Relaxed surfaces of TaScHf6Ge16 (C2)

Miller indices refer to the conventional cell with roughly a = 5.3 Å, b = 29.8 Å, c = 5.3 Å, beta = 90.0°. A slab's termination, or an adsorbate's site, needn't be the most stable one. Unless it was free, the lattice is the bulk crystal's, which may come from another functional.

A (130) slab (32 Ge, 12 Hf, 2 Sc and 2 Ta atoms), relaxed in RPBE with the first 24 atoms held:
48
Lattice="5.4243 0 0 0.007 17.0757 0 0 0 22.4971" pbc="T T F"
Hf 4.064 2.563 9.913
Ge 0.002 5.412 9.914
Sc 2.717 11.137 9.932
Ge 1.367 13.9 9.893
Ge 1.351 8.562 10.088
Ge 4.074 8.565 10.084
Ge 0.007 17.069 10.062
Ge 2.719 17.066 10.06
Ge 1.356 3.143 10.227
Hf 2.714 5.994 10.229
Ge 0.005 11.647 10.208
Hf 4.084 14.503 10.204
Hf 1.36 1.272 12.296
Ge 2.712 4.121 12.298
Ta 5.427 9.771 12.275
Ge 4.067 12.613 12.268
Ge 2.717 15.776 12.445
Ge 5.429 15.775 12.444
Ge 1.355 7.277 12.462
Ge 4.078 7.279 12.458
Ge 4.068 1.852 12.61
Hf 5.424 4.698 12.611
Ge 2.714 10.356 12.592
Hf 1.35 13.203 12.603
Ge 2.677 6.654 7.338
Ge 4.138 15.074 7.306
Ge 4.123 9.958 7.529
Ge 2.653 12.984 7.55
Ge 0.041 1.262 7.596
Ge 2.688 1.285 7.573
Ge 4.134 4.549 7.588
Ge 1.306 9.9 7.574
Hf 1.423 3.943 7.739
Ta 5.358 12.479 7.84
Hf 5.418 7.276 7.934
Hf 1.378 15.731 7.912
Hf 4.082 0.023 14.591
Sc 2.694 8.571 14.702
Hf 4.171 11.863 14.741
Hf 2.654 3.299 14.783
Ge 5.365 2.718 14.947
Ge 1.372 5.931 14.903
Ge 4.043 5.951 14.919
Ge 1.471 11.309 14.906
Ge 2.763 14.517 14.929
Ge 5.421 14.516 14.937
Ge 5.39 9.276 15.115
Ge 1.396 0.618 15.198

A (130) slab (32 Ge, 12 Hf, 2 Sc and 2 Ta atoms), relaxed in RPBE with the first 24 atoms held:
48
Lattice="5.4243 0 0 0.007 17.0757 0 0 0 22.4971" pbc="T T F"
Ge 2.677 6.654 6.088
Ge 4.138 15.074 6.056
Ge 0.041 1.262 6.346
Ge 2.688 1.285 6.323
Ge 4.134 4.549 6.338
Ge 1.306 9.9 6.324
Ge 4.123 9.958 6.279
Ge 2.653 12.984 6.3
Hf 1.423 3.943 6.489
Ta 5.358 12.479 6.59
Hf 5.418 7.276 6.684
Hf 1.378 15.731 6.662
Ge 1.367 13.9 8.643
Hf 4.064 2.563 8.663
Ge 0.002 5.412 8.664
Sc 2.717 11.137 8.682
Ge 1.351 8.562 8.838
Ge 4.074 8.565 8.834
Ge 0.007 17.069 8.812
Ge 2.719 17.066 8.81
Ge 1.356 3.143 8.977
Hf 2.714 5.994 8.979
Ge 0.005 11.647 8.958
Hf 4.084 14.503 8.954
Ge 2.693 4.217 11.036
Ta 0.021 9.838 11.028
Ge 4.056 12.697 10.97
Hf 1.325 1.292 11.106
Ge 4.07 1.964 11.346
Ge 1.339 7.283 11.312
Ge 4.08 7.28 11.297
Ge 2.711 15.755 11.271
Ge 5.429 15.764 11.287
Hf 5.409 4.673 11.36
Ge 2.684 10.471 11.391
Hf 1.331 13.19 11.371
Hf 4.07 0.084 13.337
Hf 2.649 3.324 13.516
Sc 2.694 8.616 13.464
Hf 4.161 11.909 13.465
Ge 5.36 2.757 13.708
Ge 1.353 5.938 13.699
Ge 4.039 5.954 13.716
Ge 1.463 11.372 13.71
Ge 2.75 14.542 13.728
Ge 5.416 14.538 13.74
Ge 5.392 9.332 13.869
Ge 1.383 0.656 13.986

A (130) slab (32 Ge, 12 Hf, 2 Sc and 2 Ta atoms), relaxed in RPBE with the first 24 atoms held:
48
Lattice="5.4243 0 0 0.007 17.0757 0 0 0 22.4971" pbc="T T F"
Ge 1.396 0.618 6.049
Ge 5.39 9.276 6.132
Ge 5.365 2.718 6.3
Ge 1.372 5.931 6.344
Ge 4.043 5.951 6.328
Ge 1.471 11.309 6.341
Ge 2.763 14.517 6.319
Ge 5.421 14.516 6.31
Hf 2.654 3.299 6.464
Sc 2.694 8.571 6.545
Hf 4.171 11.863 6.506
Hf 4.082 0.023 6.656
Ge 4.068 1.852 8.637
Hf 5.424 4.698 8.636
Hf 1.35 13.203 8.644
Ge 2.714 10.356 8.655
Ge 1.355 7.277 8.785
Ge 4.078 7.279 8.789
Ge 2.717 15.776 8.802
Ge 5.429 15.775 8.803
Ge 2.712 4.121 8.949
Hf 1.36 1.272 8.951
Ta 5.427 9.771 8.972
Ge 4.067 12.613 8.979
Ge 1.374 3.041 11.013
Ge 5.423 11.51 10.975
Hf 2.756 5.967 11.086
Hf 4.063 14.47 11.1
Ge 1.375 8.573 11.246
Ge 4.087 8.562 11.247
Ge 0.004 0 11.274
Ge 2.725 0.008 11.295
Ge 0.008 5.289 11.336
Sc 2.713 11.153 11.334
Ge 1.366 13.789 11.33
Hf 4.082 2.583 11.356
Hf 0.012 7.202 13.316
Ta 5.365 12.428 13.346
Hf 1.386 15.662 13.332
Hf 1.435 3.906 13.499
Ge 0.047 1.238 13.709
Ge 2.706 1.263 13.742
Ge 4.146 4.498 13.688
Ge 1.318 9.864 13.699
Ge 4.126 9.911 13.713
Ge 2.662 12.953 13.674
Ge 2.7 6.604 13.956
Ge 4.149 15.022 13.987

A (130) slab with H added as an adsorbate (32 Ge, 1 H, 12 Hf, 2 Sc and 2 Ta atoms), relaxed in RPBE with the first 24 atoms held:
49
Lattice="5.4243 0 0 0.007 17.0757 0 0 0 22.4971" pbc="T T F"
Ge 1.396 0.618 6.049
Ge 5.39 9.276 6.132
Ge 5.365 2.718 6.3
Ge 1.372 5.931 6.344
Ge 4.043 5.951 6.328
Ge 1.471 11.309 6.341
Ge 2.763 14.517 6.319
Ge 5.421 14.516 6.31
Hf 2.654 3.299 6.464
Sc 2.694 8.571 6.545
Hf 4.171 11.863 6.506
Hf 4.082 0.023 6.656
Ge 4.068 1.852 8.637
Hf 5.424 4.698 8.636
Hf 1.35 13.203 8.644
Ge 2.714 10.356 8.655
Ge 1.355 7.277 8.785
Ge 4.078 7.279 8.789
Ge 2.717 15.776 8.802
Ge 5.429 15.775 8.803
Ge 2.712 4.121 8.949
Hf 1.36 1.272 8.951
Ta 5.427 9.771 8.972
Ge 4.067 12.613 8.979
Ge 1.375 3.041 11.008
Ge 5.415 11.546 10.987
Hf 2.753 5.959 11.087
Hf 4.052 14.474 11.071
Ge 1.368 8.555 11.243
Ge 4.1 8.561 11.248
Ge 2.721 0.006 11.297
Ge 0.003 5.279 11.334
Ge 5.428 17.073 11.273
Hf 4.084 2.579 11.351
Sc 2.702 11.152 11.365
Ge 1.382 13.781 11.35
Hf 5.426 7.177 13.328
Hf 1.369 15.646 13.333
Ta 5.381 12.428 13.444
Hf 1.426 3.915 13.495
Ge 1.336 9.799 13.641
Ge 0.044 1.217 13.713
Ge 2.704 1.269 13.738
Ge 4.138 4.481 13.689
Ge 4.121 9.833 13.663
Ge 2.664 12.956 13.751
Ge 4.122 15.045 13.947
Ge 2.697 6.591 13.971
H 0.03 11.891 15.168

A (130) slab with H added as an adsorbate (32 Ge, 1 H, 12 Hf, 2 Sc and 2 Ta atoms), relaxed in RPBE with the first 24 atoms held:
49
Lattice="5.4243 0 0 0.007 17.0757 0 0 0 22.4971" pbc="T T F"
Ge 1.396 0.618 6.049
Ge 5.39 9.276 6.132
Ge 5.365 2.718 6.3
Ge 1.372 5.931 6.344
Ge 4.043 5.951 6.328
Ge 1.471 11.309 6.341
Ge 2.763 14.517 6.319
Ge 5.421 14.516 6.31
Hf 2.654 3.299 6.464
Sc 2.694 8.571 6.545
Hf 4.171 11.863 6.506
Hf 4.082 0.023 6.656
Ge 4.068 1.852 8.637
Hf 5.424 4.698 8.636
Hf 1.35 13.203 8.644
Ge 2.714 10.356 8.655
Ge 1.355 7.277 8.785
Ge 4.078 7.279 8.789
Ge 2.717 15.776 8.802
Ge 5.429 15.775 8.803
Ge 2.712 4.121 8.949
Hf 1.36 1.272 8.951
Ta 5.427 9.771 8.972
Ge 4.067 12.613 8.979
Ge 1.363 3.064 10.999
Ge 0.017 11.525 10.962
Hf 2.746 5.964 11.087
Hf 4.068 14.484 11.115
Ge 5.42 0.018 11.236
Ge 1.376 8.561 11.245
Hf 4.071 2.578 11.345
Ge 5.423 5.29 11.34
Ge 4.086 8.558 11.255
Sc 2.731 11.142 11.322
Ge 1.378 13.792 11.335
Ge 2.718 17.069 11.317
Hf 5.422 7.195 13.326
Ta 0.056 12.357 13.372
Hf 1.129 15.599 13.354
Hf 1.42 3.902 13.5
Ge 2.8 12.948 13.623
Ge 0.045 1.243 13.684
Ge 4.133 4.486 13.707
Ge 1.324 9.834 13.694
Ge 4.125 9.887 13.734
Ge 2.724 1.291 13.777
Ge 3.886 15.413 13.947
Ge 2.685 6.587 13.964
H 0.295 13.998 14.354

A (130) slab with H added as an adsorbate (32 Ge, 1 H, 12 Hf, 2 Sc and 2 Ta atoms), relaxed in RPBE with the first 24 atoms held:
49
Lattice="5.4243 0 0 0.007 17.0757 0 0 0 22.4971" pbc="T T F"
Ge 2.677 6.654 6.088
Ge 4.138 15.074 6.056
Ge 0.041 1.262 6.346
Ge 2.688 1.285 6.323
Ge 4.134 4.549 6.338
Ge 1.306 9.9 6.324
Ge 4.123 9.958 6.279
Ge 2.653 12.984 6.3
Hf 1.423 3.943 6.489
Ta 5.358 12.479 6.59
Hf 5.418 7.276 6.684
Hf 1.378 15.731 6.662
Ge 1.367 13.9 8.643
Hf 4.064 2.563 8.663
Ge 0.002 5.412 8.664
Sc 2.717 11.137 8.682
Ge 1.351 8.562 8.838
Ge 4.074 8.565 8.834
Ge 0.007 17.069 8.812
Ge 2.719 17.066 8.81
Ge 1.356 3.143 8.977
Hf 2.714 5.994 8.979
Ge 0.005 11.647 8.958
Hf 4.084 14.503 8.954
Ge 2.711 4.215 11.037
Ta 0.015 9.839 11.023
Ge 4.055 12.675 10.963
Hf 1.334 1.287 11.119
Ge 2.709 15.746 11.248
Ge 4.072 1.941 11.339
Hf 5.424 4.682 11.332
Ge 1.341 7.278 11.318
Ge 4.087 7.283 11.297
Ge 0.01 15.766 11.306
Ge 2.675 10.475 11.397
Hf 1.33 13.19 11.358
Hf 3.868 0.126 13.381
Hf 2.767 3.344 13.533
Sc 2.69 8.616 13.458
Hf 4.159 11.902 13.47
Ge 0.069 2.773 13.623
Ge 1.357 5.934 13.716
Ge 4.047 5.987 13.708
Ge 1.46 11.38 13.738
Ge 2.742 14.513 13.703
Ge 5.426 14.493 13.782
Ge 1.193 0.37 13.919
Ge 5.389 9.337 13.868
H 3.106 1.619 14.511
